Relaxed structures: Fd-3m ZnAl2O4(111) on P63/mmc MoS2(0001)

2 cells of ZnAl2O4(111) on 6 of MoS2(0001), with [1-10] along [1-100]; the film is strained by −3.5% and −3.5% in the plane and +2.0% along its normal. The learned potential PET-MAD placed the film on the substrate, for up to three pairs of terminations. DFT then relaxed up to 6 Å on each side of the interface, with the rest of the substrate held and the rest of the film rigid, and the same atoms of each slab alone.

The strained slab of Fd-3m ZnAl2O4(111) alone (32 Al, 64 O and 16 Zn atoms), relaxed in r2SCAN+rVV10:
112
Lattice="0 5.4989 0 -9.5243 0 0 0 0 32" pbc="T T F"
Al -4.792 4.573 6.757
Zn -3.047 1.824 7.236
Zn -8.083 4.573 7.179
O -4.063 0.339 7.641
O -4.063 3.309 7.641
O -6.242 4.573 7.658
O -8.763 0.572 7.817
O -1.414 1.824 7.827
O -8.763 3.075 7.817
O -6.315 1.824 7.909
O -1.615 4.573 7.892
Al -0.77 0.448 8.796
Al -7.938 1.824 8.809
Al -0.77 3.199 8.796
Al -5.603 0.504 8.903
Al -5.603 3.143 8.903
Al -3.08 4.573 8.913
O -4.756 4.573 9.731
O -9.506 1.824 9.838
O -2.312 0.309 10.017
O -7.04 0.58 10.028
O -4.885 1.824 10.001
O -7.04 3.067 10.029
O -2.312 3.338 10.016
O -0.175 4.573 10.002
Zn -7.973 4.574 10.744
Zn -3.131 1.824 10.771
Al -1.562 4.573 11.25
Al -6.357 1.824 11.271
Zn -9.52 1.825 11.734
Zn -4.751 4.574 11.738
O -0.855 0.303 12.504
O -5.624 0.595 12.502
O -7.768 1.819 12.506
O -5.617 3.052 12.504
O -0.862 3.344 12.502
O -3.006 4.569 12.506
O -3.158 1.82 12.662
O -7.92 4.569 12.662
Al -7.131 0.448 13.627
Al -2.367 0.448 13.627
Al -4.749 1.821 13.628
Al -7.129 3.197 13.627
Al -2.369 3.197 13.627
Al -9.511 4.57 13.628
O -6.339 1.823 14.593
O -1.577 4.573 14.593
O -1.73 1.826 14.749
O -6.492 4.575 14.749
O -8.636 0.3 14.754
O -3.878 0.589 14.752
O -3.874 3.049 14.754
O -8.64 3.339 14.752
Zn -9.508 1.819 15.487
Zn -4.745 4.569 15.487
Al -3.161 1.822 16.001
Al -7.923 4.571 16.001
Zn -6.34 1.825 16.513
Zn -1.578 4.574 16.513
O -7.205 0.303 17.25
O -2.449 0.595 17.248
O -2.442 3.052 17.25
O -7.211 3.344 17.248
O -4.593 1.819 17.252
O -9.356 4.569 17.252
O -9.507 1.82 17.408
O -4.745 4.569 17.408
Al -8.716 0.448 18.373
Al -3.956 0.448 18.373
Al -1.574 1.821 18.374
Al -8.719 3.197 18.373
Al -3.954 3.197 18.373
Al -6.336 4.57 18.374
O -3.164 1.823 19.339
O -7.927 4.573 19.339
O -5.461 0.3 19.5
O -0.703 0.589 19.498
O -8.08 1.826 19.495
O -0.699 3.049 19.5
O -5.465 3.339 19.498
O -3.317 4.575 19.495
Zn -6.335 1.819 20.282
Zn -1.567 4.568 20.285
Al -4.728 4.57 20.746
Al -9.521 1.819 20.766
Zn -7.956 4.569 21.24
Zn -3.116 1.82 21.274
O -4.051 0.314 21.964
O -8.77 0.586 21.973
O -1.385 1.818 21.984
O -8.77 3.052 21.975
O -4.051 3.326 21.963
O -6.204 4.569 21.995
O -1.584 4.567 22.163
O -6.33 1.821 22.257
Al -5.482 0.395 23.101
Al -8.005 1.819 23.094
Al -5.483 3.246 23.104
Al -0.805 0.448 23.213
Al -0.805 3.188 23.212
Al -3.145 4.567 23.221
O -9.476 1.819 24.095
O -4.775 4.569 24.088
O -2.323 0.326 24.174
O -2.325 3.306 24.172
O -0.137 4.567 24.152
O -4.856 1.819 24.334
O -7.023 0.565 24.353
O -7.021 3.073 24.361
Zn -8.025 4.569 24.741
Zn -3.021 1.816 24.823
Al -6.29 1.816 25.283
